Relaxed structures: Cmcm AgCuS(100) on R-3m KYS2(0001)

1 cell of AgCuS(100) on 4 of KYS2(0001), with [010] along [1-100]; the film is strained by +3.8% and −0.7% in the plane and −2.6% along its normal. The learned potential PET-MAD placed the film on the substrate, for up to three pairs of terminations. DFT then relaxed up to 6 Å on each side of the interface, with the rest of the substrate held and the rest of the film rigid, and the same atoms of each slab alone.

The interface (24 Ag, 24 Cu, 12 K, 48 S and 12 Y atoms), relaxed in r2SCAN+rVV10:
120
Lattice="-6.0398 -3.4871 0 4.0265 -6.9742 0 0 0 57.6" pbc="T T F"
K -0.027 -6.991 6.755
K -2.04 -3.504 6.755
S -2.008 -8.132 8.63
S 2.004 -8.141 8.593
S -0.009 -4.654 8.593
S -4.022 -4.645 8.63
Y -2.035 -5.824 10.118
Y 2.029 -5.805 10.07
Y -4.048 -2.337 10.118
Y 0.015 -2.318 10.07
S 0.015 -6.964 11.584
S 4.01 -6.982 11.585
S -1.998 -3.477 11.584
S 1.997 -3.495 11.585
K -2.013 -8.136 13.715
K -4.026 -4.649 13.715
K 0 -4.65 13.715
K -2.013 -1.162 13.715
S -2.013 -5.812 15.866
S 2.013 -5.812 15.866
S -4.026 -2.325 15.866
S 0 -2.325 15.866
Y 0 -6.974 17.351
Y -2.013 -3.487 17.351
Y 2.013 -3.487 17.351
Y 0 0 17.351
S -2.013 -8.136 18.836
S -4.026 -4.649 18.836
S 0 -4.65 18.836
S -2.013 -1.162 18.836
K -2.013 -5.812 20.987
K 2.013 -5.812 20.987
K -4.026 -2.325 20.987
K 0 -2.325 20.987
S -0.001 -6.987 23.124
S 3.998 -6.982 23.134
S -2.027 -3.468 23.123
S 2 -3.49 23.105
Y -2.038 -8.14 24.611
Y 1.985 -8.139 24.627
Y -4.043 -4.655 24.604
Y -0.018 -4.655 24.579
S -2.022 -5.807 26.004
S -0.041 -9.321 26.086
S 1.972 -5.796 26.098
S -0.017 -2.347 26.083
K -0.192 -7.054 28.097
K -2.12 -3.571 28.093
Ag 0.854 -1.934 28.393
Ag 2.701 -5.337 28.478
S -3.178 -6.501 29.341
S -1.2 -0.73 29.37
Cu 1.241 -8.424 30.656
Cu -1.791 -5.519 30.688
S -0.798 -8.884 31.236
S -0.353 -3.986 31.231
Cu 3.409 -7.043 31.387
Cu -4.058 -6.705 31.363
Ag 0.953 -5.953 31.753
Ag -3.806 -4.023 31.808
Ag -2.652 -8.349 33.136
Ag 0.071 -2.134 33.135
Cu 0.276 -8.447 33.199
Cu -1.266 -4.711 33.2
S 2.327 -7.354 33.377
S -3.247 -5.931 33.362
S -0.722 -9.116 35.224
Cu 3.35 -6.777 35.223
Ag -0.448 -6.644 35.222
Cu -4.254 -6.514 35.22
S -0.183 -4.173 35.22
Ag -2.464 -3.156 35.22
Cu 0.33 -8.52 37.139
S 2.298 -7.372 37.141
S -3.203 -5.916 37.136
Ag 2.572 -4.901 37.138
Cu -1.234 -4.77 37.136
Ag 0.555 -1.412 37.136
S -0.722 -9.116 39.057
Cu 3.35 -6.777 39.056
Ag -0.448 -6.644 39.055
Cu -4.254 -6.514 39.053
S -0.183 -4.173 39.053
Ag -2.464 -3.156 39.052
Cu 0.33 -8.52 40.972
S 2.298 -7.372 40.973
S -3.203 -5.916 40.969
Ag 2.572 -4.901 40.971
Cu -1.234 -4.77 40.969
Ag 0.555 -1.412 40.968
S -0.722 -9.116 42.889
Cu 3.35 -6.777 42.888
Ag -0.448 -6.644 42.887
Cu -4.254 -6.514 42.885
S -0.183 -4.173 42.885
Ag -2.464 -3.156 42.885
Cu 0.33 -8.52 44.804
S 2.298 -7.372 44.806
S -3.203 -5.916 44.801
Ag 2.572 -4.901 44.803
Cu -1.234 -4.77 44.801
Ag 0.555 -1.412 44.801
S -0.615 -9.285 46.645
S -0.094 -4.333 46.639
Cu 3.321 -6.764 46.735
Cu -4.246 -6.482 46.736
Ag -0.348 -6.801 47.045
Ag -2.368 -3.306 47.038
Ag -2.746 -8.047 48.439
Ag -0.091 -1.86 48.444
S 2.254 -7.043 48.715
S -3.457 -5.693 48.705
Cu -0.161 -9.06 48.767
Cu -0.514 -4.603 48.763
Cu -2.14 -10.044 50.022
Cu 1.342 -3.392 50.01
Ag -0.288 -6.836 50.268
Ag -2.361 -3.378 50.276
S -0.385 -9.201 50.96
S -0.266 -4.483 50.955

The strained slab of Cmcm AgCuS(100) alone (24 Ag, 24 Cu and 24 S atoms), relaxed in r2SCAN+rVV10:
72
Lattice="-6.0398 -3.4871 0 4.0265 -6.9742 0 0 0 35.84" pbc="T T F"
S 2.66 -7.534 6.986
S -3.256 -6.302 6.985
Ag 2.715 -5.17 7.663
Ag 0.71 -1.677 7.662
Cu 0.902 -8.365 7.913
Cu -1.659 -5.193 7.912
S -0.747 -8.835 9.217
Cu 2.874 -7.395 9.17
Cu -3.486 -6.419 9.168
S -0.429 -4.002 9.219
Ag 0.327 -6.353 9.476
Ag -3.116 -3.691 9.473
Ag 2.695 -5.124 10.88
Ag 0.672 -1.643 10.875
Cu 0.315 -8.564 11.194
Cu -1.202 -4.79 11.192
S 2.429 -7.603 11.289
S -3.091 -6.136 11.288
S -0.705 -9.164 13.131
Cu 3.368 -6.825 13.13
Ag -0.431 -6.693 13.129
Cu -4.237 -6.562 13.127
S -0.165 -4.221 13.127
Ag -2.447 -3.204 13.127
Cu 0.348 -8.569 15.046
S 2.315 -7.421 15.047
S -3.185 -5.965 15.043
Ag 2.589 -4.949 15.045
Cu -1.217 -4.819 15.043
Ag 0.573 -1.461 15.043
S -0.705 -9.164 16.964
Cu 3.368 -6.825 16.963
Ag -0.431 -6.693 16.962
Cu -4.237 -6.562 16.96
S -0.165 -4.221 16.96
Ag -2.447 -3.204 16.959
Cu 0.348 -8.569 18.879
S 2.315 -7.421 18.88
S -3.185 -5.965 18.876
Ag 2.589 -4.949 18.878
Cu -1.217 -4.819 18.876
Ag 0.573 -1.461 18.875
S -0.705 -9.164 20.796
Cu 3.368 -6.825 20.795
Ag -0.431 -6.693 20.794
Cu -4.237 -6.562 20.792
S -0.165 -4.221 20.792
Ag -2.447 -3.204 20.792
Cu 0.348 -8.569 22.712
S 2.315 -7.421 22.712
S -3.185 -5.965 22.708
Ag 2.589 -4.949 22.71
Cu -1.217 -4.819 22.708
Ag 0.573 -1.461 22.708
S -0.076 -4.381 24.546
S -0.597 -9.333 24.552
Cu 3.338 -6.813 24.642
Cu -4.229 -6.531 24.643
Ag -2.35 -3.355 24.945
Ag -0.331 -6.85 24.952
Ag -2.728 -8.095 26.346
Ag -0.073 -1.909 26.351
S 2.272 -7.091 26.622
S -3.439 -5.741 26.612
Cu -0.144 -9.109 26.674
Cu -0.496 -4.651 26.67
Cu -2.122 -10.093 27.928
Cu 1.359 -3.441 27.917
Ag -0.27 -6.884 28.175
Ag -2.344 -3.427 28.183
S -0.368 -9.249 28.867
S -0.248 -4.532 28.861
